Relaxed structures from a DFT study of B on Sn's site in free-standing monolayer 1T-SnS2

They can include metastable forms and reference structures, such as a clean host or a free molecule. Learned potentials proposed many of the starting structures, and made any amorphous part.

A slab (BS72Sn35, charge +2, net moment 1 μB), relaxed in HSE06:
108
Lattice="21.9573 0 0 -10.9787 19.0156 0 0 0 19" pbc="T T F"
S 3.846 4.333 7.815
S 5.588 1.092 7.945
S 9.197 1.064 8.003
S 12.825 1.051 8.031
S 11.02 4.245 8.009
S 14.644 4.222 8.02
S 18.252 4.177 7.954
S 7.41 4.264 7.966
S -1.83 7.335 8.046
S 1.823 7.358 8.007
S 5.534 7.441 7.983
S 9.189 7.435 8.009
S 12.824 7.423 8.022
S 16.472 7.399 8.028
S 3.642 10.544 8.037
S 7.326 10.585 8.036
S -3.678 16.897 8.038
S -0.015 16.886 8.038
S 16.476 1.031 8.058
S 1.885 1.052 8.092
S -0.015 4.076 8.068
S -0.024 10.529 8.051
S -3.67 10.556 8.066
S 10.986 10.612 8.052
S 14.626 10.613 8.058
S -1.86 13.715 8.06
S 1.799 13.706 8.05
S 5.463 13.714 8.062
S -5.529 13.76 8.085
S 9.13 13.752 8.08
S 12.75 13.843 8.105
S -7.389 16.936 8.109
S 3.634 16.882 8.057
S 7.273 16.876 8.102
S 20.365 0.843 8.402
S 10.85 17.188 8.385
Sn 2.128 3.265 9.144
Sn 3.823 0.077 9.399
Sn 5.628 3.213 9.398
Sn 19.957 3.186 9.381
Sn 3.724 6.389 9.41
Sn 7.373 6.376 9.442
Sn 7.393 0.01 9.451
Sn 9.209 3.19 9.456
Sn 12.809 3.175 9.479
Sn 16.407 3.153 9.488
Sn 0.018 6.304 9.474
Sn 11.004 6.362 9.472
Sn 14.634 6.354 9.469
Sn 18.278 6.352 9.476
Sn -5.501 9.528 9.501
Sn -1.835 9.493 9.512
Sn 1.819 9.49 9.485
Sn 5.497 9.516 9.477
Sn 9.162 9.527 9.488
Sn 12.812 9.531 9.492
Sn 3.624 12.649 9.5
Sn 7.281 12.648 9.517
Sn -7.341 12.715 9.532
Sn -3.673 12.678 9.526
Sn -0.023 12.658 9.509
Sn 10.962 12.687 9.539
Sn -1.84 15.836 9.497
Sn 1.792 15.82 9.5
Sn 5.42 15.803 9.522
Sn -5.49 15.867 9.524
Sn 0.01 19.008 9.478
Sn 3.609 18.988 9.505
Sn 9.041 15.753 9.588
Sn 12.751 15.891 9.6
B 10.262 18.573 9.569
Sn 7.188 18.955 9.57
S 0.674 0.461 10.511
S 3.719 2.203 10.819
S 1.875 5.148 10.806
S 7.362 2.137 10.893
S 10.995 2.118 10.927
S 14.631 2.102 10.949
S 18.301 2.105 10.95
S -1.795 5.157 10.908
S 5.519 5.293 10.856
S 9.174 5.3 10.908
S 12.831 5.291 10.926
S 16.493 5.265 10.913
S 0.006 8.382 10.939
S 3.656 8.413 10.918
S 7.329 8.455 10.923
S 10.993 8.469 10.935
S 14.648 8.456 10.937
S 9.086 17.931 10.95
S -5.451 18.026 10.923
S -1.823 17.968 10.935
S -3.652 8.419 10.95
S -5.504 11.638 10.97
S -1.84 11.597 10.966
S 1.805 11.581 10.952
S 5.457 11.59 10.957
S 9.133 11.626 10.966
S 12.807 11.65 10.968
S 7.236 14.741 11.012
S -3.674 14.806 10.967
S -0.028 14.774 10.957
S 3.608 14.757 10.965
S 10.933 14.806 11.026
S -7.348 14.875 11.005
S 1.8 17.945 10.954
S 5.407 17.928 11.004
S -9.003 18.091 11.185

A slab (BS72Sn35, charge +1), relaxed in HSE06:
108
Lattice="21.9573 0 0 -10.9787 19.0156 0 0 0 19" pbc="T T F"
S 9.181 13.651 7.625
S 10.993 10.509 7.746
S 16.492 1.124 7.841
S 9.124 7.339 7.815
S 12.82 7.352 7.82
S 7.305 10.527 7.769
S 14.66 10.542 7.797
S -3.63 10.57 7.847
S 3.659 10.572 7.841
S 12.823 13.743 7.774
S -5.466 13.752 7.842
S 5.513 13.764 7.799
S 9.1 1.042 7.912
S 12.812 1.057 7.873
S 7.245 4.175 7.921
S 10.959 4.192 7.858
S 14.674 4.213 7.89
S 5.441 7.337 7.882
S -1.793 7.383 7.949
S 1.803 7.378 7.95
S 16.509 7.353 7.879
S 0.017 10.58 7.878
S -1.81 13.763 7.87
S 1.854 13.769 7.857
S -7.319 16.935 7.947
S -3.673 16.924 7.92
S 0.013 16.923 7.891
S 3.711 16.942 7.869
S 7.411 16.986 7.869
S 11.033 17.127 7.923
S 5.366 1.039 8.01
S 3.507 4.107 8.102
S 18.431 4.135 8.087
S -0.023 4.191 8.162
S 1.511 0.867 8.294
S 20.441 0.848 8.394
B 11.005 18.815 8.925
Sn 9.226 15.672 8.997
Sn 9.145 9.465 9.214
Sn 12.82 9.473 9.236
Sn -7.282 12.642 9.248
Sn 7.323 12.638 9.19
Sn 11.015 12.601 9.174
Sn 10.962 0.005 9.343
Sn 14.629 0.018 9.319
Sn 18.209 0.115 9.251
Sn 9.117 3.157 9.338
Sn 12.8 3.174 9.313
Sn 7.294 6.31 9.318
Sn 10.968 6.316 9.276
Sn 14.64 6.341 9.316
Sn -5.468 9.508 9.282
Sn -1.818 9.528 9.338
Sn 1.839 9.523 9.337
Sn 5.483 9.495 9.275
Sn -3.642 12.677 9.3
Sn 0.015 12.691 9.317
Sn 3.674 12.683 9.282
Sn -9.106 15.77 9.291
Sn 5.526 15.842 9.284
Sn -1.823 15.852 9.346
Sn 1.848 15.856 9.325
Sn 16.482 3.232 9.406
Sn 3.632 6.338 9.407
Sn -3.639 6.373 9.399
Sn -5.48 15.826 9.357
Sn -3.703 19.008 9.398
Sn 5.427 3.156 9.451
Sn 0.004 6.377 9.492
Sn -7.393 18.995 9.501
Sn -1.742 3.248 9.792
Sn 1.709 3.188 9.763
S 9.163 11.622 10.622
S 10.906 14.746 10.615
S 7.455 14.835 10.615
S 7.333 8.467 10.712
S 10.973 8.454 10.689
S 14.627 8.466 10.725
S -5.493 11.614 10.729
S 12.802 11.605 10.668
S 5.542 11.66 10.7
S 3.723 14.806 10.744
S 5.611 17.959 10.749
S 7.309 2.097 10.839
S 10.982 2.11 10.777
S 14.647 2.099 10.776
S 5.499 5.299 10.841
S 9.149 5.282 10.759
S 12.797 5.282 10.751
S 16.438 5.32 10.833
S -3.686 8.523 10.789
S 0.008 8.544 10.837
S 3.698 8.524 10.786
S -1.821 11.652 10.768
S 1.864 11.663 10.76
S -7.314 14.695 10.755
S -3.65 14.771 10.784
S 0.031 14.801 10.777
S -1.825 17.952 10.81
S 1.872 17.961 10.78
S 10.988 18.437 10.785
S 18.251 2.044 10.904
S -5.519 17.9 10.868
S 3.641 2.054 10.985
S 1.881 5.45 10.977
S -1.908 5.481 10.989
S -9.121 17.641 11.05
S -0.025 2.612 11.375

A slab (BS72Sn35, charge +1), relaxed in HSE06:
108
Lattice="21.9573 0 0 -10.9787 19.0156 0 0 0 19" pbc="T T F"
S 3.826 4.348 7.819
S 1.984 1.08 7.869
S 5.611 1.067 7.923
S 9.212 1.061 8.007
S 11.022 4.25 8.047
S 18.241 4.171 8.045
S 7.41 4.268 7.974
S 1.816 7.365 8.024
S 5.533 7.448 8.012
S -3.657 16.87 8.022
S -0.001 16.876 8.05
S 16.49 1.032 8.137
S 12.836 1.051 8.067
S -0.064 4.083 8.088
S 14.646 4.223 8.089
S -1.844 7.326 8.099
S 9.189 7.444 8.057
S 12.822 7.43 8.088
S 16.466 7.396 8.097
S -3.673 10.542 8.116
S -0.026 10.52 8.084
S 3.647 10.546 8.072
S 7.334 10.599 8.094
S 10.985 10.628 8.135
S 14.619 10.615 8.13
S -5.527 13.734 8.123
S -1.853 13.695 8.081
S 1.808 13.698 8.08
S 5.475 13.718 8.114
S -7.395 16.851 8.099
S 3.645 16.881 8.098
S 9.147 13.786 8.181
S 12.738 13.855 8.209
S 7.289 16.89 8.182
S 20.411 0.859 8.621
S 10.876 17.281 8.611
Sn 2.09 3.153 9.086
Sn 3.715 0.072 9.309
Sn 7.363 0.002 9.43
Sn 5.597 3.185 9.372
Sn 3.708 6.344 9.422
Sn 9.189 3.179 9.468
Sn 12.797 3.171 9.524
Sn 19.956 3.19 9.481
Sn 0.032 6.274 9.494
Sn 18.276 6.344 9.546
Sn 7.357 6.364 9.467
Sn 10.993 6.359 9.52
Sn 14.626 6.353 9.537
Sn 1.821 9.473 9.511
Sn 5.493 9.504 9.515
Sn 9.158 9.53 9.549
Sn -0.021 12.65 9.534
Sn 3.628 12.645 9.538
Sn -1.843 15.834 9.498
Sn 1.794 15.817 9.524
Sn -5.489 15.881 9.523
Sn -0.001 19.003 9.491
Sn 16.399 3.15 9.576
Sn -1.831 9.48 9.555
Sn 12.807 9.537 9.565
Sn 16.454 9.528 9.563
Sn -7.34 12.728 9.601
Sn -3.672 12.676 9.561
Sn 7.287 12.658 9.582
Sn 10.968 12.707 9.641
Sn 5.43 15.81 9.575
Sn 3.608 18.986 9.552
Sn 9.057 15.791 9.704
Sn -9.179 15.927 9.716
Sn 7.197 18.963 9.675
B 10.307 18.63 9.868
S 3.726 2.206 10.776
S 1.867 5.094 10.784
S 7.352 2.132 10.883
S 10.978 2.111 10.949
S 5.521 5.275 10.861
S 9.162 5.29 10.934
S 3.649 8.387 10.936
S -5.456 18.028 10.874
S -1.833 17.965 10.927
S 0.616 0.465 10.989
S 14.601 2.098 11.007
S -1.792 5.166 10.978
S 12.816 5.287 10.979
S 16.477 5.276 10.988
S -3.651 8.419 11.009
S 0.01 8.367 10.966
S 7.323 8.446 10.962
S 10.985 8.462 10.996
S 14.644 8.456 11.004
S -5.494 11.634 11.025
S -1.835 11.592 10.999
S 1.804 11.572 10.979
S 5.45 11.579 10.999
S 9.126 11.623 11.039
S -3.666 14.807 10.977
S -0.03 14.771 10.971
S 3.602 14.754 10.999
S 1.783 17.94 10.978
S 18.253 2.126 11.052
S 12.816 11.643 11.05
S 7.222 14.735 11.083
S 10.946 14.811 11.137
S -7.307 14.863 11.066
S 5.375 17.925 11.066
S 9.001 17.913 11.112
S -8.83 18.151 11.181

A slab (BS72Sn35, net moment 1 μB), relaxed in HSE06:
108
Lattice="21.9573 0 0 -10.9787 19.0156 0 0 0 19" pbc="T T F"
S 2.034 1.172 7.941
S 19.981 1.184 7.862
S 11.017 16.709 7.866
S 16.378 1.09 8.067
S 0.047 4.201 8.146
S 18.213 4.326 8.061
S 9.135 13.637 8.067
S 12.856 13.61 8.068
S 7.366 16.929 8.07
S 9.135 1.048 8.225
S 5.497 1.066 8.173
S 12.773 1.055 8.197
S 3.674 4.224 8.168
S 7.323 4.226 8.206
S 10.959 4.222 8.213
S 14.587 4.251 8.164
S -1.824 7.408 8.194
S 1.828 7.39 8.221
S 5.476 7.385 8.218
S 9.138 7.378 8.21
S 12.795 7.387 8.206
S 16.45 7.422 8.197
S 7.302 10.533 8.19
S 10.978 10.508 8.164
S 14.653 10.536 8.201
S -3.655 10.568 8.233
S 0.004 10.57 8.242
S 3.654 10.563 8.231
S -5.475 13.733 8.203
S -1.824 13.736 8.247
S 1.829 13.734 8.235
S 5.488 13.737 8.174
S -3.665 16.902 8.231
S -0.005 16.898 8.238
S 3.661 16.9 8.177
S -7.316 16.954 8.154
Sn 20.041 3.107 9.343
Sn 18.378 0.106 9.358
Sn 12.712 15.801 9.35
Sn 9.28 15.86 9.359
Sn 16.444 3.18 9.543
Sn 10.977 12.65 9.545
Sn 3.634 0.029 9.588
Sn 14.669 0.013 9.6
Sn 1.843 3.132 9.584
Sn 5.495 3.172 9.628
Sn 12.801 3.165 9.646
Sn -0.018 6.315 9.637
Sn 14.63 6.34 9.647
Sn 18.284 6.329 9.612
Sn 9.142 9.502 9.642
Sn 12.806 9.499 9.649
Sn 7.345 12.695 9.596
Sn 14.624 12.669 9.62
Sn -5.518 15.842 9.648
Sn 5.549 15.881 9.589
Sn 10.985 -0.001 9.673
Sn 9.146 3.163 9.667
Sn 3.649 6.332 9.662
Sn 7.313 6.338 9.663
Sn 10.972 6.333 9.667
Sn -1.83 9.503 9.677
Sn 1.828 9.508 9.687
Sn 5.492 9.512 9.664
Sn 16.461 9.502 9.669
Sn -3.663 12.679 9.682
Sn 0.008 12.681 9.701
Sn 3.68 12.696 9.667
Sn -1.83 15.844 9.696
Sn 1.857 15.854 9.671
Sn -3.669 19.009 9.671
B 0.007 0.005 10.725
S -0.014 1.835 10.896
S 18.305 2.123 10.93
S 10.99 14.789 10.934
S -9.397 18.088 10.901
S 9.409 18.11 10.891
S -1.825 5.145 10.975
S -7.436 14.86 10.984
S 7.448 14.885 10.953
S 5.638 18.022 10.954
S 3.636 2.1 11.059
S 7.292 2.107 11.107
S 10.975 2.111 11.118
S 14.659 2.12 11.056
S 1.799 5.208 11.076
S 5.469 5.263 11.103
S 9.132 5.273 11.118
S 12.804 5.274 11.105
S 16.465 5.258 11.058
S -3.656 8.419 11.105
S -0.005 8.418 11.116
S 3.656 8.437 11.122
S 7.314 8.448 11.112
S 14.628 8.444 11.114
S 10.968 8.45 11.104
S -5.514 11.636 11.11
S -1.833 11.616 11.136
S 1.849 11.626 11.134
S 9.163 11.633 11.053
S 12.785 11.627 11.062
S 5.525 11.651 11.091
S -3.689 14.8 11.126
S 0.016 14.801 11.138
S 3.721 14.823 11.09
S -5.57 17.971 11.084
S -1.843 17.963 11.131
S 1.877 17.973 11.098

A slab (BS72Sn35, net moment 1 μB), relaxed in HSE06:
108
Lattice="21.9573 0 0 -10.9787 19.0156 0 0 0 19" pbc="T T F"
S 2.013 1.112 7.74
S 3.845 4.383 7.782
S 5.624 1.08 7.871
S 9.222 1.069 8.001
S 7.427 4.275 7.956
S 1.81 7.389 8.032
S 5.534 7.455 8.005
S -7.393 16.848 8.032
S -3.654 16.88 7.99
S 12.845 1.056 8.106
S -0.05 4.152 8.099
S 11.052 4.245 8.071
S -1.852 7.344 8.142
S 9.206 7.435 8.056
S 12.855 7.407 8.125
S -3.674 10.548 8.115
S -0.033 10.541 8.076
S 3.647 10.555 8.063
S 7.335 10.59 8.084
S 10.996 10.608 8.125
S 14.633 10.593 8.129
S -5.527 13.736 8.091
S -1.855 13.71 8.064
S 1.805 13.714 8.073
S 5.465 13.714 8.112
S 0 16.891 8.051
S 3.636 16.894 8.123
S 16.479 1.042 8.227
S 14.706 4.208 8.192
S 16.501 7.358 8.179
S 9.137 13.76 8.153
S 12.741 13.83 8.164
S 7.256 16.88 8.205
S 18.371 4.106 8.326
S 10.872 17.224 8.529
S 20.3 0.766 8.597
Sn 2.057 3.187 8.987
Sn 3.691 0.089 9.217
Sn 5.579 3.199 9.326
Sn 7.352 0.014 9.399
Sn 3.692 6.356 9.42
Sn 9.19 3.183 9.464
Sn 0.027 6.28 9.535
Sn 7.356 6.365 9.454
Sn 11.008 6.354 9.537
Sn 1.818 9.484 9.503
Sn 5.491 9.502 9.507
Sn 9.163 9.522 9.54
Sn 3.624 12.648 9.53
Sn -3.676 12.683 9.541
Sn -0.025 12.658 9.52
Sn -1.849 15.845 9.481
Sn 1.793 15.825 9.529
Sn -5.503 15.894 9.475
Sn 0 19.012 9.502
Sn 12.82 3.169 9.574
Sn 14.659 6.339 9.616
Sn -5.488 9.521 9.583
Sn -1.828 9.483 9.563
Sn 12.82 9.526 9.57
Sn 7.282 12.648 9.571
Sn -7.341 12.728 9.57
Sn 10.971 12.698 9.612
Sn 5.427 15.805 9.589
Sn -9.198 15.93 9.645
Sn 3.62 18.993 9.606
Sn 16.46 3.14 9.732
Sn -3.634 6.322 9.672
Sn 9.041 15.768 9.672
Sn 7.203 18.967 9.747
B 10.274 18.585 9.774
Sn 20.119 3.115 9.877
S 3.682 2.214 10.689
S 0.596 0.494 10.824
S 1.901 5.12 10.786
S 5.524 5.273 10.839
S -5.485 18.045 10.815
S 7.325 2.139 10.852
S 9.156 5.291 10.931
S 3.664 8.405 10.933
S -3.685 14.825 10.945
S -1.855 17.973 10.912
S 10.954 2.113 10.965
S 12.802 5.292 11.026
S 0.036 8.423 10.975
S 7.328 8.444 10.952
S -3.659 8.486 11.05
S 10.985 8.465 10.999
S 14.641 8.477 11.037
S -1.839 11.62 10.988
S 1.806 11.591 10.969
S 5.451 11.573 10.991
S 9.132 11.613 11.021
S 12.818 11.648 11.03
S -5.504 11.666 11.011
S 3.594 14.742 11.004
S -0.043 14.78 10.961
S -7.328 14.885 11.012
S 1.768 17.934 11
S 14.566 2.087 11.083
S 16.468 5.298 11.117
S 7.228 14.701 11.079
S 10.95 14.791 11.094
S 9.052 17.84 11.102
S 5.371 17.878 11.109
S -8.861 18.174 11.09
S -1.771 5.407 11.151
S 18.14 2.014 11.26

A slab (BS72Sn35, charge -1), relaxed in HSE06:
108
Lattice="21.9573 0 0 -10.9787 19.0156 0 0 0 19" pbc="T T F"
S 16.439 1.13 7.717
S 7.176 16.929 7.714
S 12.793 1.057 7.795
S 10.953 4.222 7.811
S 14.646 4.228 7.795
S -1.796 7.364 7.832
S 9.126 7.399 7.834
S 12.795 7.396 7.796
S 16.489 7.355 7.788
S -3.647 10.554 7.765
S 0.003 10.551 7.787
S 3.649 10.553 7.794
S 14.64 10.555 7.78
S -5.477 13.733 7.798
S -1.826 13.743 7.784
S 1.827 13.727 7.778
S 5.496 13.708 7.807
S 12.799 13.735 7.841
S -0.013 16.915 7.813
S 3.642 16.907 7.806
S 9.11 1.054 7.853
S 18.42 4.12 7.936
S 7.264 4.204 7.881
S 1.802 7.357 7.86
S 5.463 7.364 7.851
S 7.332 10.604 7.86
S 10.955 10.607 7.856
S -7.277 16.92 7.927
S -3.658 16.92 7.856
S 5.413 1.052 7.953
S 3.546 4.118 8.024
S -0.007 4.159 8.042
S 11.184 17.143 7.953
S 9.165 13.903 8.052
S 1.604 0.93 8.234
S 20.502 0.778 8.324
B -10.823 18.808 8.88
Sn 7.207 18.992 9.034
Sn 12.804 3.171 9.236
Sn 14.636 6.336 9.238
Sn -5.483 9.503 9.217
Sn -1.829 9.501 9.236
Sn 12.801 9.512 9.248
Sn -3.654 12.666 9.224
Sn 0.005 12.673 9.223
Sn 3.667 12.678 9.245
Sn 1.828 15.84 9.241
Sn 5.522 15.818 9.25
Sn 3.647 19 9.233
Sn 10.972 -0.001 9.275
Sn 9.129 3.17 9.291
Sn 16.488 3.183 9.266
Sn -3.644 6.335 9.268
Sn 3.634 6.334 9.334
Sn 7.304 6.338 9.3
Sn 10.966 6.343 9.256
Sn 1.832 9.502 9.255
Sn 5.481 9.519 9.266
Sn 9.14 9.527 9.299
Sn -7.308 12.664 9.251
Sn -5.469 15.824 9.309
Sn -1.825 15.841 9.266
Sn 12.826 15.791 9.32
Sn -3.673 19.007 9.342
Sn 5.446 3.167 9.4
Sn -0.006 6.331 9.381
Sn 7.325 12.728 9.356
Sn 10.963 12.713 9.368
Sn -7.329 18.99 9.45
Sn -1.743 3.157 9.625
Sn 1.727 3.145 9.666
Sn 9.194 16.037 9.696
S 18.258 1.964 10.712
S 10.989 2.117 10.711
S 14.642 2.096 10.674
S 9.157 5.28 10.73
S 12.808 5.274 10.69
S 16.45 5.275 10.71
S 7.312 8.448 10.732
S 10.986 8.435 10.714
S 14.649 8.434 10.675
S -3.685 8.484 10.684
S -0.012 8.501 10.733
S 3.661 8.486 10.726
S -5.473 11.597 10.677
S -1.829 11.623 10.674
S 1.821 11.632 10.686
S 5.452 11.59 10.72
S 12.849 11.572 10.717
S -7.241 14.718 10.744
S -3.625 14.76 10.715
S -0.001 14.783 10.692
S 3.624 14.806 10.682
S -1.805 17.951 10.744
S 1.844 17.97 10.709
S 5.559 17.99 10.67
S 7.333 2.108 10.785
S 5.5 5.303 10.793
S -1.925 5.422 10.84
S 9.143 11.596 10.793
S -5.437 17.918 10.827
S 11.168 18.556 10.779
S 3.683 2.078 10.93
S 1.871 5.421 10.874
S 7.069 14.685 10.879
S 11.182 14.685 10.904
S -8.965 17.712 11.04
S -0.04 2.669 11.286

A slab (BS72Sn35, charge +2, net moment 1 μB), relaxed in rev-vdW-DF2:
108
Lattice="22.0974 0 0 -11.0487 19.1369 0 0 0 19" pbc="T T F"
S 3.861 4.364 7.766
S 5.623 1.093 7.887
S 7.459 4.292 7.919
S 5.569 7.493 7.948
S 16.585 1.034 8.049
S 1.891 1.053 8.024
S 9.259 1.068 7.966
S 12.912 1.055 8.012
S -0.031 4.119 8.016
S 14.743 4.246 8.005
S 18.382 4.191 7.955
S 11.095 4.271 7.98
S -1.847 7.388 8.02
S 1.832 7.415 7.969
S 16.578 7.442 8.012
S 9.25 7.484 7.981
S 12.909 7.47 8.005
S -3.696 10.623 8.047
S -0.025 10.6 8.028
S 3.667 10.617 8.016
S 7.373 10.654 8.02
S 11.057 10.678 8.04
S 14.717 10.68 8.045
S -1.872 13.801 8.038
S 1.813 13.795 8.036
S -3.702 16.997 8.004
S -0.012 16.991 8.017
S 3.662 16.988 8.05
S -5.567 13.842 8.065
S 5.5 13.804 8.056
S 9.189 13.836 8.073
S 12.826 13.933 8.099
S -7.444 17.026 8.076
S 7.323 16.982 8.101
S 20.518 0.836 8.402
S 10.921 17.31 8.385
Sn 2.121 3.278 9.115
Sn 7.436 0.008 9.441
Sn 3.84 0.078 9.365
Sn 5.654 3.232 9.372
Sn 9.264 3.208 9.45
Sn 20.107 3.199 9.419
Sn 3.743 6.425 9.401
Sn 7.416 6.414 9.437
Sn 12.891 3.193 9.492
Sn 16.516 3.173 9.512
Sn 0.02 6.349 9.471
Sn 11.072 6.399 9.481
Sn 14.727 6.39 9.488
Sn 18.397 6.387 9.493
Sn -1.848 9.554 9.524
Sn 1.83 9.551 9.493
Sn 5.53 9.573 9.489
Sn 9.218 9.583 9.504
Sn 12.893 9.587 9.513
Sn 16.561 9.585 9.52
Sn -0.024 12.738 9.524
Sn 3.646 12.729 9.523
Sn 7.326 12.725 9.544
Sn -3.698 12.758 9.541
Sn -1.853 15.937 9.506
Sn 1.803 15.921 9.521
Sn -5.527 15.967 9.53
Sn 0.008 19.128 9.487
Sn 3.633 19.108 9.53
Sn 11.032 12.762 9.567
Sn 14.708 12.794 9.554
Sn 9.1 15.846 9.617
Sn 5.455 15.902 9.557
Sn 12.83 15.993 9.633
B 10.33 18.685 9.59
Sn 7.235 19.077 9.6
S 0.67 0.469 10.547
S 3.732 2.215 10.823
S 1.883 5.171 10.827
S 7.395 2.151 10.911
S 5.549 5.317 10.878
S 9.224 5.327 10.941
S -5.495 18.148 10.945
S 11.057 2.131 10.967
S 14.723 2.115 11.004
S 18.42 2.114 11.015
S -1.794 5.198 10.961
S 12.908 5.32 10.975
S 16.597 5.298 10.97
S 0.007 8.435 10.981
S -3.674 8.469 11.002
S 3.676 8.456 10.956
S 7.371 8.498 10.965
S 11.059 8.515 10.986
S 14.741 8.504 10.992
S -5.54 11.711 11.025
S -1.854 11.67 11.016
S 1.814 11.652 11.002
S 5.489 11.656 11.013
S 9.188 11.691 11.025
S 12.889 11.717 11.029
S 3.627 14.849 11.027
S -3.7 14.903 11.012
S -0.033 14.869 11.007
S -1.845 18.085 10.972
S 1.806 18.06 11.007
S 9.162 18.05 10.998
S 7.282 14.831 11.078
S 10.999 14.893 11.091
S -7.39 14.972 11.061
S 5.443 18.042 11.068
S -9.06 18.216 11.234

A slab (BS72Sn35, charge +1), relaxed in rev-vdW-DF2:
108
Lattice="22.0974 0 0 -11.0487 19.1369 0 0 0 19" pbc="T T F"
S 3.751 4.261 7.628
S 7.413 4.268 7.733
S 5.517 1.051 7.751
S 9.234 1.061 7.779
S -0.029 4.148 7.844
S 18.379 4.2 7.824
S 11.088 4.265 7.8
S -1.847 7.389 7.848
S 1.825 7.412 7.788
S 16.577 7.442 7.845
S 5.542 7.47 7.756
S 9.238 7.489 7.794
S 12.907 7.475 7.83
S -0.016 10.6 7.84
S 3.674 10.63 7.827
S -1.853 13.796 7.846
S -3.685 16.987 7.816
S 0.011 16.987 7.827
S 1.648 0.895 7.893
S 12.947 1.054 7.856
S 14.761 4.232 7.863
S -3.69 10.615 7.863
S 7.387 10.699 7.854
S 11.053 10.715 7.883
S 14.721 10.682 7.875
S -5.545 13.824 7.883
S 1.837 13.804 7.86
S 5.52 13.855 7.919
S -7.39 16.99 7.9
S 3.711 16.988 7.92
S 16.723 1.005 8.042
S 12.843 13.935 7.96
S 9.237 14.006 8.043
S 7.381 17.046 8.105
S 11.045 17.384 8.221
S 20.583 0.884 8.321
B 0.163 0.067 8.872
Sn 2.008 3.206 9.038
Sn 5.598 3.198 9.195
Sn 3.712 6.394 9.217
Sn 7.396 6.404 9.234
Sn 3.764 -0.002 9.29
Sn 9.24 3.199 9.253
Sn 12.891 3.19 9.327
Sn 20.127 3.211 9.268
Sn 0.018 6.362 9.307
Sn 11.061 6.401 9.288
Sn 14.723 6.388 9.32
Sn 18.396 6.383 9.329
Sn -1.841 9.556 9.339
Sn 1.843 9.559 9.305
Sn 5.529 9.581 9.293
Sn 9.217 9.604 9.325
Sn 12.884 9.603 9.339
Sn 16.561 9.585 9.346
Sn -0.004 12.744 9.333
Sn -1.832 15.937 9.313
Sn -3.639 19.125 9.261
Sn 0.01 19.122 9.296
Sn 16.531 3.155 9.409
Sn 3.675 12.747 9.354
Sn -7.38 12.8 9.39
Sn -3.684 12.754 9.351
Sn 7.352 12.783 9.404
Sn 11.029 12.815 9.439
Sn 1.832 15.933 9.353
Sn -5.503 15.952 9.354
Sn 3.666 19.106 9.406
Sn 5.497 15.93 9.488
Sn -9.225 16.017 9.481
Sn 9.14 16.04 9.721
Sn 7.348 19.034 9.752
S 7.37 2.139 10.72
S 3.672 2.209 10.674
S 1.858 5.18 10.68
S 5.529 5.304 10.681
S 9.201 5.321 10.74
S 0.441 0.258 10.76
S 11.032 2.131 10.774
S -1.783 5.224 10.8
S 12.886 5.329 10.796
S 16.587 5.32 10.82
S 3.674 8.441 10.758
S -3.667 8.474 10.824
S 0.014 8.454 10.8
S 7.36 8.489 10.763
S 11.049 8.508 10.8
S 14.733 8.508 10.815
S 5.484 11.63 10.832
S -5.521 11.7 10.846
S -1.839 11.67 10.824
S 1.824 11.652 10.814
S -3.667 14.89 10.824
S -0.021 14.869 10.818
S -5.451 18.114 10.796
S -1.842 18.086 10.776
S 1.769 18.068 10.836
S 14.694 2.138 10.874
S 18.466 2.197 10.94
S 9.201 11.682 10.874
S 12.897 11.715 10.867
S 3.617 14.841 10.882
S -7.332 14.941 10.896
S 7.269 14.77 10.998
S 11.087 14.932 11
S 5.337 18.055 11.014
S -8.96 18.216 11.071
S 8.763 17.846 11.372
